Relaxed structures from a DFT study of interstitial H in amorphous In-Ga-Zn oxide (In:Ga:Zn = 3:1:1)

They can include metastable forms and reference structures, such as a clean host or a free molecule. Learned potentials proposed many of the starting structures, and made any amorphous part.

A periodic cell (Ga14HIn42O98Zn14, net moment 1 μB), relaxed in r2SCAN:
169
Lattice="13.0672 0 0 0 13.0672 0 0 0 13.0672" pbc="T T T"
O 4.214 11.161 0.022
O 3.582 5.359 0.112
Ga 5.461 1.974 0.19
Ga 12.559 3.773 0.45
Ga 0.014 8.645 0.354
O 6.563 9.475 0.485
O 0.234 10.415 0.476
O 6.962 2.868 0.761
O 1.232 3.058 0.808
O 6.618 6.497 0.859
O 11.944 1.983 0.959
In 2.48 7.125 1.043
O 9.298 1.106 1.19
In 7.964 8.124 1.271
In 4.626 9.525 1.304
O 2.468 0.206 1.432
O 9.226 4.224 1.434
Zn 4.237 12.428 1.428
O 5.596 0.677 1.459
In 9.726 11.243 1.503
In 2.888 3.986 1.641
In 7.256 4.745 1.627
In 0.377 12.222 1.668
O 11.927 4.885 1.806
O 0.509 7.849 1.892
O 11.315 12.413 2.101
In 7.497 0.877 2.172
Ga 10.885 1.163 2.212
O 9.551 9.288 2.203
O 2.137 5.692 2.533
O 3.122 8.572 2.537
O 7.945 11.819 2.468
Ga 10.157 5.153 2.697
O 8.677 6.649 2.748
O 4.944 11.066 2.792
O 3.691 2.792 3.085
In 0.123 6.095 3.082
O 6.742 8.73 3.054
Zn 1.155 9.233 3.141
Ga 6.758 10.563 3.127
O 0.418 0.648 3.294
O 0.928 11.058 3.348
In 2.456 1.135 3.362
O 6.476 4.745 3.49
O 10.88 1.988 3.826
O 11.177 6.451 3.797
In 9.767 8.077 3.942
O 7.729 1.473 4.106
In 6.831 6.78 4.183
O 9.483 4.443 4.35
H 11.655 11.429 4.4
O 0.933 7.725 4.463
In 12.829 2.287 4.633
O 0.119 4.459 4.565
In 3.053 7.797 4.628
O 3.686 0.211 4.738
Zn 0.106 12.19 4.676
O 4.873 6.952 4.835
Zn 4.259 2.99 4.876
In 7.565 3.586 4.892
O 6.572 11.102 4.94
In 4.374 11.363 4.908
Zn 7.394 12.926 5.103
O 11.134 8.999 5.168
O 1.736 2.056 5.268
O 3.224 9.729 5.365
In 11.14 5.106 5.493
O 8.12 7.955 5.505
O 12.117 0.438 5.703
In 10.166 1.402 5.796
In 10.523 10.86 5.806
O 9.263 12.569 5.79
O 5.843 2.74 5.882
Zn 12.729 8.147 5.938
O 6.893 5.452 6.035
O 3.37 4.203 6.092
In 1.375 5.052 6.169
Zn 7.212 9.576 6.19
O 11.423 3.183 6.346
O 1.086 11.973 6.44
In 2.462 0.605 6.624
O 8.439 2.51 6.647
In 4.761 5.834 6.587
O 12.623 6.23 6.597
O 2.633 6.728 6.577
O 6.764 0.05 7.003
In 2.321 10.34 7.146
O 8.847 10.26 7.117
O 3.712 11.923 7.088
Ga 6.665 1.898 7.268
O 9.914 5.59 7.27
In 7.934 6.539 7.424
O 0.7 9.033 7.411
O 5.923 10.05 7.541
Zn 9.622 3.711 7.608
O 11.386 11.103 7.64
Zn 8.492 12.161 7.608
In 12.502 12.809 7.72
O 3.645 1.822 7.941
Zn 5.469 11.905 7.88
O 10.918 1.173 7.997
Zn 12.362 2.638 8.011
Ga 3.269 3.631 7.967
O 0.803 1.299 8.129
O 1.484 4.12 8.105
O 5.624 7.235 8.095
Zn 1.789 7.456 8.184
O 11.153 8.325 8.207
O 4.66 4.738 8.398
In 11.648 6.279 8.473
Ga 9.557 9.21 8.473
O 3.155 8.882 8.626
Ga 5.037 8.906 8.637
O 8.431 7.867 8.936
In 12.474 9.837 8.874
O 6.365 2.078 9.079
O 7.326 5.359 9.204
O 11.99 4.116 9.287
O 9.43 3.235 9.418
O 8.617 12.777 9.365
O 0.515 6.649 9.457
Zn 9.786 1.308 9.598
Ga 5.483 5.978 9.583
O 0.283 11.852 9.563
O 5.178 12.542 9.685
Zn 1.209 0.568 9.875
In 4.276 1.491 9.885
O 9.884 10.159 10.027
In 0.874 3.955 10.183
In 7.374 3.526 10.299
O 2.98 3.357 10.361
O 10.703 6.181 10.438
O 5.071 9.638 10.409
In 6.985 0.228 10.615
Ga 10.496 4.269 10.603
O 3.901 6.534 10.585
In 8.468 6.603 10.725
O 10.67 0.126 10.903
O 6.487 7.345 10.911
O 12.497 9.356 10.887
Ga 9.457 11.755 10.93
O 2.805 0.324 10.998
In 3.035 8.403 10.98
O 2.313 10.322 10.964
O 0.531 2.005 11.079
In 4.002 11.504 11.093
O 8.229 1.809 11.322
O 5.616 4.579 11.25
In 12.742 6.744 11.37
In 6.897 9.471 11.514
O 7.643 11.457 11.451
O 5.477 1.301 11.586
O 8.732 4.657 11.584
In 0.504 11.104 11.56
Ga 3.864 4.184 11.72
In 10.529 9.135 11.786
O 11.02 3.216 12.046
O 0.192 4.833 12.01
In 11.889 1.19 12.089
O 8.68 8.236 12.169
O 1.349 7.74 12.344
In 5.271 6.56 12.403
O 10.192 11.017 12.588
In 1.981 1.405 12.735
O 0.38 12.919 12.691
O 11.6 7.723 12.864
In 9.071 2.831 12.953
O 3.975 8.13 12.95
O 3.793 2.753 13.06

A periodic cell (Ga14HIn42O98Zn14, net moment 1 μB), relaxed in HSE06:
169
Lattice="13.0672 0 0 0 13.0672 0 0 0 13.0672" pbc="T T T"
O 4.247 11.135 0.019
O 3.621 5.347 0.092
Ga 5.458 1.965 0.218
Ga 0.025 8.627 0.302
O 0.221 10.395 0.424
Ga 12.539 3.765 0.452
O 6.558 9.404 0.461
O 6.933 2.882 0.807
O 1.21 3.033 0.764
O 6.643 6.484 0.836
O 11.922 1.956 1.001
In 2.484 7.093 1.014
O 9.29 1.147 1.274
In 7.97 8.098 1.279
In 4.633 9.498 1.291
O 2.496 0.221 1.4
O 9.199 4.274 1.442
Zn 4.254 12.406 1.415
O 5.596 0.679 1.499
In 9.735 11.2 1.516
In 2.858 3.969 1.591
In 7.224 4.744 1.647
In 0.386 12.198 1.645
O 11.912 4.855 1.838
O 0.506 7.816 1.839
O 11.33 12.346 2.117
In 7.489 0.873 2.214
Ga 10.889 1.084 2.23
O 9.566 9.244 2.167
O 2.089 5.657 2.452
O 3.17 8.495 2.524
O 7.96 11.811 2.465
Ga 10.139 5.154 2.734
O 8.681 6.653 2.816
O 4.948 11.031 2.783
Zn 1.216 9.18 3.048
O 3.655 2.825 3.077
In 0.109 6.103 3.078
O 6.772 8.741 3.055
Ga 6.761 10.572 3.127
O 1.112 11.01 3.178
O 0.481 0.635 3.326
In 2.504 1.127 3.323
O 6.473 4.795 3.508
O 11.156 6.423 3.864
In 9.807 8.107 3.946
O 11 1.6 3.987
O 7.707 1.52 4.132
In 6.827 6.825 4.188
O 9.54 4.277 4.344
O 0.936 7.729 4.434
In 12.921 2.392 4.51
O 0.194 4.499 4.533
In 3.053 7.816 4.647
Zn 0.586 12.04 4.641
H 11.477 13.015 4.575
O 3.639 0.159 4.729
Zn 4.189 3.052 4.875
In 7.51 3.615 4.899
O 4.882 6.995 4.877
O 6.558 11.137 4.931
In 4.373 11.345 4.89
O 11.163 9.185 5.064
Zn 7.367 12.974 5.144
O 1.743 2.027 5.272
O 11.838 12.429 5.267
O 3.198 9.75 5.374
O 8.12 8.011 5.518
In 11.102 5.031 5.553
In 10.034 1.585 5.91
O 5.786 2.767 5.877
Zn 12.707 8.176 5.887
In 10.463 10.926 5.882
O 9.215 12.683 5.86
O 6.918 5.493 6.042
O 3.349 4.233 6.133
O 11.645 3.058 6.165
In 1.362 5.077 6.202
Zn 7.199 9.647 6.185
O 1.137 12.009 6.499
In 2.512 0.634 6.644
In 4.766 5.843 6.592
O 12.582 6.224 6.576
O 2.628 6.744 6.572
O 8.333 2.632 6.732
O 6.698 0.095 7.028
O 3.717 11.934 7.095
In 2.373 10.337 7.196
O 8.805 10.312 7.167
Ga 6.548 1.933 7.299
O 9.873 5.605 7.251
In 7.901 6.721 7.365
O 0.715 9.065 7.374
O 5.892 10.042 7.541
Zn 8.424 12.218 7.638
O 11.37 11.064 7.718
In 12.54 12.717 7.694
O 10.982 1.088 7.809
Zn 8.884 4.084 7.913
Zn 5.453 11.898 7.912
O 3.654 1.844 7.971
Zn 12.339 2.64 7.959
Ga 3.275 3.658 8.018
O 0.766 1.264 8.079
O 1.498 4.156 8.14
O 5.682 7.22 8.105
Zn 1.779 7.478 8.167
O 11.119 8.329 8.177
O 4.694 4.755 8.39
In 11.612 6.282 8.45
Ga 9.558 9.257 8.502
O 3.182 8.871 8.637
Ga 5.066 8.883 8.662
In 12.495 9.77 8.868
O 8.439 7.895 8.957
O 6.335 2.102 9.122
O 7.485 5.231 9.088
O 12.002 4.068 9.277
O 0.441 6.749 9.415
O 8.606 12.817 9.398
Zn 9.887 1.248 9.46
O 9.451 3.134 9.464
O 0.331 11.827 9.536
Ga 5.53 5.951 9.592
O 5.199 12.527 9.723
Zn 1.204 0.549 9.846
In 4.282 1.469 9.914
O 9.845 10.17 10.067
In 0.86 3.889 10.191
O 2.991 3.356 10.346
In 7.366 3.474 10.417
O 10.704 6.12 10.403
O 5.137 9.6 10.424
Ga 10.518 4.206 10.596
O 3.928 6.534 10.58
In 6.993 0.23 10.68
In 8.526 6.572 10.704
O 10.688 0.149 10.888
O 6.527 7.21 10.854
O 12.48 9.394 10.878
Ga 9.464 11.781 10.95
O 2.803 0.305 10.983
In 3.038 8.376 10.985
O 2.348 10.301 10.969
O 0.526 1.965 11.069
In 4.024 11.482 11.105
O 5.63 4.566 11.201
In 12.742 6.709 11.341
O 8.151 1.812 11.471
In 6.951 9.466 11.511
In 0.532 11.097 11.533
O 7.657 11.463 11.471
O 5.449 1.256 11.629
O 8.756 4.641 11.581
Ga 3.88 4.183 11.7
In 10.529 9.16 11.799
O 0.185 4.814 11.985
In 11.896 1.179 12.112
O 11.038 3.208 12.09
O 8.682 8.226 12.138
O 1.354 7.709 12.309
In 5.29 6.569 12.391
O 10.184 11.031 12.603
In 1.988 1.38 12.715
O 0.379 12.904 12.689
O 11.608 7.713 12.802
O 3.974 8.109 12.939
O 3.793 2.753 13.042
In 9.086 2.844 13.012

A periodic cell (Ga14HIn42O98Zn14, charge -1), relaxed in r2SCAN:
169
Lattice="13.0672 0 0 0 13.0672 0 0 0 13.0672" pbc="T T T"
O 4.245 11.16 0.028
O 3.641 5.394 0.118
Ga 5.431 2.004 0.202
Ga 0.03 8.662 0.348
O 6.57 9.394 0.408
O 0.222 10.435 0.427
Ga 12.544 3.809 0.457
O 6.93 2.902 0.781
O 1.214 3.069 0.784
O 6.652 6.517 0.876
O 11.93 1.997 0.979
In 2.509 7.151 1.041
O 9.303 1.168 1.242
In 8.01 8.134 1.259
In 4.688 9.527 1.311
O 2.479 0.235 1.399
Zn 4.242 12.435 1.423
O 5.551 0.731 1.498
O 9.206 4.329 1.46
In 9.746 11.233 1.522
In 2.873 4.001 1.604
In 0.385 12.234 1.641
In 7.213 4.75 1.661
O 11.913 4.926 1.816
O 0.538 7.894 1.892
O 9.7 9.215 1.978
O 11.33 12.397 2.128
In 7.478 0.899 2.16
Ga 10.901 1.138 2.238
O 7.916 11.847 2.359
O 2.121 5.701 2.485
O 3.195 8.555 2.539
Ga 10.128 5.267 2.743
O 8.717 6.758 2.841
O 4.956 11.084 2.793
O 6.803 8.809 3.041
O 3.667 2.823 3.076
In 0.113 6.152 3.078
Zn 1.188 9.246 3.165
Ga 6.789 10.635 3.168
O 0.427 0.697 3.271
In 2.472 1.135 3.343
O 0.986 11.071 3.272
O 6.483 4.806 3.533
O 10.915 1.937 3.864
O 11.177 6.504 3.86
In 9.875 8.321 3.942
O 7.607 1.555 4.08
In 6.914 6.848 4.198
H 9.296 10.408 4.317
O 9.503 4.428 4.358
In 12.88 2.411 4.48
O 0.194 4.526 4.502
O 1.002 7.717 4.462
In 3.108 7.804 4.631
Zn 0.245 12.161 4.636
O 3.687 0.236 4.748
Zn 4.26 2.995 4.858
In 7.566 3.61 4.912
O 4.946 7 4.862
In 4.361 11.381 4.911
O 6.538 11.199 4.953
O 11.367 9.184 5.105
Zn 7.306 13.062 5.158
O 1.705 2.037 5.262
O 3.213 9.745 5.363
In 11.126 5.061 5.534
O 11.73 12.764 5.534
O 8.134 8.03 5.557
In 10.418 11.011 5.713
In 10.236 1.418 5.86
O 5.811 2.819 5.921
Zn 12.761 8.165 5.922
O 9.091 12.756 5.904
O 3.381 4.206 6.089
O 6.962 5.49 6.062
O 11.671 3.084 6.186
In 1.395 5.067 6.155
Zn 7.238 9.69 6.168
O 1.115 11.961 6.441
In 2.453 0.616 6.641
In 4.821 5.809 6.566
O 12.632 6.215 6.587
O 2.683 6.722 6.58
O 8.381 2.591 6.718
O 6.639 0.12 7.051
O 3.693 11.933 7.105
In 2.34 10.33 7.171
O 8.774 10.35 7.191
Ga 6.598 1.956 7.318
O 9.901 5.615 7.27
In 7.935 6.747 7.38
O 0.745 9 7.436
O 5.859 10.053 7.49
In 12.463 12.69 7.608
O 11.286 10.994 7.669
Zn 8.398 12.232 7.651
Zn 8.995 4.03 7.829
O 10.995 1.15 7.907
Zn 5.437 11.9 7.907
O 0.764 1.223 8.05
O 3.648 1.834 7.955
Zn 12.379 2.637 7.966
Ga 3.287 3.647 7.973
O 1.496 4.113 8.087
O 5.686 7.224 8.101
Zn 1.82 7.423 8.185
O 11.144 8.292 8.24
O 4.7 4.744 8.389
In 11.658 6.258 8.46
Ga 9.611 9.319 8.467
Ga 5.065 8.892 8.63
O 3.185 8.842 8.654
In 12.483 9.803 8.859
O 8.455 7.964 8.962
O 6.338 2.121 9.144
O 7.472 5.285 9.106
O 11.994 4.09 9.263
O 8.605 12.847 9.403
Zn 9.868 1.294 9.478
O 9.432 3.186 9.471
O 0.548 6.594 9.454
O 0.276 11.824 9.528
Ga 5.55 5.956 9.584
O 5.194 12.541 9.71
Zn 1.162 0.558 9.822
In 4.267 1.493 9.907
O 9.893 10.198 10.071
In 0.872 3.989 10.165
O 2.987 3.398 10.341
In 7.383 3.515 10.406
O 10.733 6.154 10.425
O 5.124 9.618 10.398
Ga 10.523 4.247 10.597
O 3.923 6.494 10.603
In 6.988 0.254 10.675
In 8.543 6.611 10.677
O 10.681 0.186 10.884
O 6.525 7.257 10.851
O 12.518 9.33 10.877
Ga 9.477 11.805 10.943
O 2.772 0.319 10.959
O 0.529 2.017 11.036
In 3.052 8.39 10.971
O 2.343 10.322 10.956
In 4.024 11.508 11.107
O 5.646 4.591 11.219
In 12.754 6.772 11.356
O 8.149 1.839 11.476
In 6.966 9.47 11.455
In 0.52 11.109 11.523
O 7.664 11.473 11.465
O 5.413 1.229 11.641
O 8.761 4.685 11.599
Ga 3.863 4.281 11.672
In 10.549 9.187 11.826
O 0.198 4.858 12.003
In 11.898 1.219 12.096
O 11.042 3.252 12.08
O 8.703 8.24 12.114
O 1.369 7.749 12.341
In 5.32 6.61 12.411
O 10.226 11.087 12.591
In 1.982 1.425 12.695
O 0.382 12.936 12.667
O 11.618 7.732 12.856
O 3.992 8.155 12.932
O 3.777 2.804 13.016
In 9.1 2.888 13.017

A periodic cell (Ga14HIn42O98Zn14, charge -1), relaxed in HSE06:
169
Lattice="13.0672 0 0 0 13.0672 0 0 0 13.0672" pbc="T T T"
O 4.252 11.171 0.021
O 3.625 5.386 0.107
Ga 5.462 2.016 0.188
Ga 0.038 8.663 0.32
Ga 12.541 3.805 0.445
O 0.22 10.434 0.416
O 6.566 9.412 0.46
O 1.22 3.069 0.747
O 6.925 2.943 0.781
O 6.642 6.518 0.871
O 11.942 1.997 0.967
In 2.501 7.147 1.031
O 9.295 1.228 1.248
In 7.994 8.127 1.286
In 4.663 9.543 1.301
O 2.49 0.242 1.403
O 9.198 4.373 1.432
Zn 4.262 12.447 1.418
O 5.601 0.719 1.453
In 9.757 11.196 1.544
In 2.859 3.995 1.593
In 0.371 12.232 1.636
In 7.213 4.772 1.673
O 11.921 4.915 1.813
O 0.535 7.883 1.864
O 9.688 9.198 2.007
O 11.315 12.408 2.092
In 7.498 0.876 2.162
Ga 10.899 1.149 2.217
O 2.097 5.691 2.446
O 7.937 11.833 2.372
O 3.187 8.554 2.53
Ga 10.122 5.271 2.737
O 4.968 11.073 2.786
O 8.709 6.755 2.864
O 3.632 2.838 3.083
In 0.111 6.149 3.062
O 6.836 8.796 3.084
Zn 1.199 9.238 3.128
Ga 6.798 10.619 3.171
O 0.434 0.7 3.262
In 2.468 1.138 3.343
O 0.942 11.059 3.251
O 6.509 4.804 3.545
O 11.183 6.498 3.845
O 10.943 1.907 3.864
In 9.85 8.31 3.965
O 7.603 1.537 4.067
In 6.912 6.838 4.238
O 9.52 4.419 4.35
O 1.015 7.713 4.441
H 9.28 10.379 4.353
In 12.885 2.418 4.478
O 0.2 4.53 4.514
In 3.112 7.819 4.63
Zn 0.257 12.168 4.631
O 3.658 0.206 4.727
Zn 4.279 3.047 4.846
In 7.58 3.596 4.903
O 4.928 6.984 4.86
In 4.372 11.381 4.899
O 6.53 11.188 4.952
O 11.345 9.159 5.12
Zn 7.327 13.044 5.165
O 1.687 2.016 5.261
O 3.227 9.753 5.355
In 11.152 5.066 5.504
O 11.73 12.727 5.54
O 8.133 7.99 5.595
In 10.421 10.977 5.747
In 10.271 1.356 5.837
O 5.832 2.803 5.902
Zn 12.778 8.165 5.905
O 9.106 12.726 5.912
O 3.374 4.226 6.087
O 6.934 5.477 6.075
O 11.648 3.081 6.181
In 1.392 5.089 6.169
Zn 7.246 9.669 6.193
O 1.125 11.969 6.436
In 2.458 0.614 6.63
In 4.803 5.844 6.59
O 12.627 6.215 6.585
O 2.667 6.738 6.578
O 8.412 2.548 6.668
O 6.658 0.12 7.056
O 3.696 11.94 7.087
In 2.348 10.342 7.151
O 8.786 10.332 7.214
Ga 6.622 1.955 7.303
O 9.929 5.572 7.261
In 7.946 6.652 7.412
O 0.744 9.033 7.422
O 5.876 10.069 7.521
In 12.478 12.684 7.606
Zn 9.278 3.86 7.728
O 11.301 11.005 7.687
Zn 8.406 12.216 7.665
O 11.005 1.145 7.903
Zn 12.405 2.63 7.949
Zn 5.431 11.916 7.909
O 0.77 1.209 8.044
O 3.623 1.843 7.96
Ga 3.279 3.655 7.956
O 1.491 4.116 8.091
O 5.657 7.248 8.111
Zn 1.825 7.466 8.19
O 11.144 8.298 8.256
O 4.655 4.777 8.396
In 11.661 6.272 8.46
Ga 9.593 9.285 8.49
O 3.18 8.897 8.645
Ga 5.061 8.917 8.648
O 8.477 7.9 8.95
In 12.484 9.801 8.854
O 6.338 2.144 9.116
O 7.387 5.342 9.173
O 12.002 4.081 9.259
O 0.521 6.648 9.44
O 8.595 12.846 9.418
Zn 9.883 1.269 9.491
O 9.441 3.178 9.466
O 0.286 11.83 9.531
Ga 5.527 5.989 9.591
O 5.186 12.563 9.717
Zn 1.166 0.55 9.824
In 4.267 1.503 9.894
O 9.836 10.181 10.088
In 0.866 3.95 10.171
O 2.973 3.393 10.37
In 7.38 3.546 10.359
O 10.736 6.149 10.413
O 5.117 9.647 10.417
Ga 10.521 4.255 10.597
O 3.936 6.567 10.593
In 6.985 0.277 10.675
In 8.515 6.624 10.702
O 10.65 0.177 10.932
O 6.521 7.321 10.899
O 12.494 9.383 10.87
O 2.782 0.337 10.966
O 0.515 1.998 11.036
In 3.074 8.427 10.993
O 2.35 10.34 10.985
Ga 9.445 11.791 10.966
In 4.024 11.527 11.109
O 5.626 4.609 11.233
In 12.76 6.756 11.344
O 8.117 1.882 11.463
In 6.943 9.482 11.51
In 0.519 11.114 11.52
O 7.628 11.489 11.469
O 5.418 1.275 11.615
O 8.765 4.692 11.569
Ga 3.874 4.231 11.705
In 10.537 9.183 11.821
O 0.183 4.846 11.978
In 11.894 1.218 12.1
O 11.026 3.245 12.077
O 8.699 8.244 12.143
O 1.373 7.749 12.324
In 5.307 6.599 12.408
O 10.177 11.056 12.609
In 1.981 1.411 12.7
O 0.382 12.934 12.672
O 11.634 7.739 12.815
O 3.79 2.789 13.042
In 9.071 2.921 13.001
O 3.991 8.147 12.952

A periodic cell (Ga14HIn42O98Zn14, charge +1), relaxed in r2SCAN:
169
Lattice="13.0672 0 0 0 13.0672 0 0 0 13.0672" pbc="T T T"
O 4.228 11.143 0.027
O 3.619 5.367 0.106
Ga 5.434 1.965 0.231
Ga 0.023 8.646 0.325
O 0.219 10.416 0.437
Ga 12.537 3.783 0.454
O 6.566 9.434 0.45
O 6.935 2.862 0.812
O 1.203 3.051 0.789
O 6.641 6.504 0.859
O 11.919 1.967 1.003
In 2.491 7.11 1.026
O 9.29 1.107 1.256
In 7.98 8.123 1.27
In 4.645 9.507 1.307
O 2.485 0.233 1.396
Zn 4.237 12.414 1.42
O 5.556 0.702 1.544
O 9.199 4.244 1.472
In 9.719 11.25 1.494
In 2.864 3.988 1.607
In 7.219 4.742 1.644
In 0.393 12.221 1.649
O 11.905 4.872 1.84
O 0.514 7.839 1.86
O 11.337 12.354 2.146
In 7.474 0.908 2.218
Ga 10.885 1.093 2.228
O 9.565 9.283 2.165
O 2.11 5.681 2.497
O 3.172 8.512 2.539
O 7.948 11.841 2.474
Ga 10.14 5.164 2.738
O 8.686 6.666 2.807
O 4.94 11.057 2.794
O 6.755 8.764 3.045
O 3.687 2.829 3.075
In 0.108 6.122 3.084
Zn 1.212 9.202 3.075
Ga 6.756 10.596 3.132
O 1.152 11.032 3.186
O 0.481 0.641 3.345
In 2.513 1.138 3.327
O 6.448 4.806 3.507
O 11.154 6.44 3.867
In 9.813 8.127 3.938
O 10.988 1.636 3.974
O 7.738 1.541 4.15
In 6.828 6.843 4.174
O 9.531 4.293 4.356
In 12.919 2.399 4.51
O 0.181 4.511 4.527
O 0.919 7.749 4.453
H 11.484 13.018 4.553
In 3.046 7.821 4.653
Zn 0.594 12.034 4.653
O 3.658 0.19 4.75
Zn 4.182 3.048 4.88
In 7.5 3.638 4.91
O 4.896 7.035 4.893
O 6.562 11.153 4.941
In 4.364 11.353 4.907
O 11.179 9.202 5.056
Zn 7.348 12.992 5.136
O 1.755 2.066 5.278
O 11.843 12.45 5.265
O 3.171 9.763 5.383
O 8.127 8.035 5.508
In 11.104 5.047 5.558
O 9.198 12.693 5.846
In 10.009 1.609 5.888
O 5.773 2.783 5.885
Zn 12.698 8.193 5.91
In 10.453 10.944 5.861
O 6.928 5.508 6.041
O 3.356 4.239 6.134
O 11.644 3.071 6.172
In 1.366 5.078 6.19
Zn 7.193 9.651 6.176
O 1.125 12.018 6.509
In 4.773 5.846 6.589
O 12.593 6.239 6.579
O 2.633 6.752 6.58
In 2.507 0.649 6.653
O 8.317 2.649 6.75
O 6.686 0.107 7.023
O 3.713 11.942 7.116
In 2.361 10.344 7.222
O 8.794 10.323 7.155
Ga 6.529 1.945 7.31
O 9.867 5.626 7.26
In 7.899 6.75 7.372
O 0.71 9.056 7.394
O 5.876 10.048 7.517
Zn 8.417 12.231 7.625
O 11.35 11.072 7.709
In 12.514 12.737 7.689
O 10.956 1.111 7.801
Zn 8.884 4.103 7.91
Zn 5.46 11.903 7.909
O 3.67 1.852 7.968
Zn 12.324 2.654 7.967
Ga 3.279 3.666 8.028
O 0.753 1.285 8.08
O 1.494 4.153 8.13
O 5.689 7.226 8.107
Zn 1.772 7.462 8.175
O 11.126 8.331 8.155
O 4.717 4.745 8.394
In 11.62 6.281 8.456
Ga 9.57 9.276 8.487
O 3.177 8.848 8.646
Ga 5.062 8.889 8.651
In 12.482 9.794 8.88
O 8.43 7.937 8.97
O 6.332 2.099 9.14
O 7.488 5.254 9.098
O 11.986 4.089 9.27
O 0.476 6.691 9.429
O 8.61 12.825 9.382
Zn 9.871 1.274 9.451
O 9.442 3.156 9.465
O 0.313 11.836 9.536
Ga 5.536 5.953 9.595
O 5.2 12.53 9.712
Zn 1.192 0.569 9.842
In 4.279 1.478 9.924
O 9.903 10.185 10.05
In 0.858 3.942 10.182
O 2.994 3.374 10.334
In 7.369 3.482 10.423
O 10.705 6.146 10.419
O 5.121 9.606 10.413
Ga 10.515 4.225 10.602
O 3.92 6.505 10.59
In 6.992 0.226 10.677
In 8.53 6.587 10.709
O 10.71 0.161 10.841
O 6.524 7.234 10.856
O 12.505 9.349 10.889
O 2.336 10.311 10.944
Ga 9.485 11.794 10.924
O 2.785 0.31 10.973
In 3.033 8.378 10.976
O 0.528 1.998 11.06
In 4.019 11.493 11.105
O 5.639 4.574 11.218
In 12.737 6.747 11.355
O 8.167 1.802 11.464
In 6.947 9.467 11.489
In 0.528 11.108 11.538
O 7.681 11.456 11.461
O 8.756 4.651 11.604
O 5.435 1.22 11.655
Ga 3.868 4.225 11.689
In 10.539 9.172 11.811
O 0.186 4.84 12.001
In 11.892 1.193 12.1
O 11.043 3.225 12.09
O 8.688 8.239 12.144
O 1.356 7.728 12.324
In 5.295 6.584 12.403
O 10.223 11.072 12.585
In 1.984 1.408 12.708
O 0.376 12.924 12.683
O 11.598 7.723 12.85
O 3.978 8.132 12.935
O 3.782 2.774 13.031
In 9.092 2.836 13.015
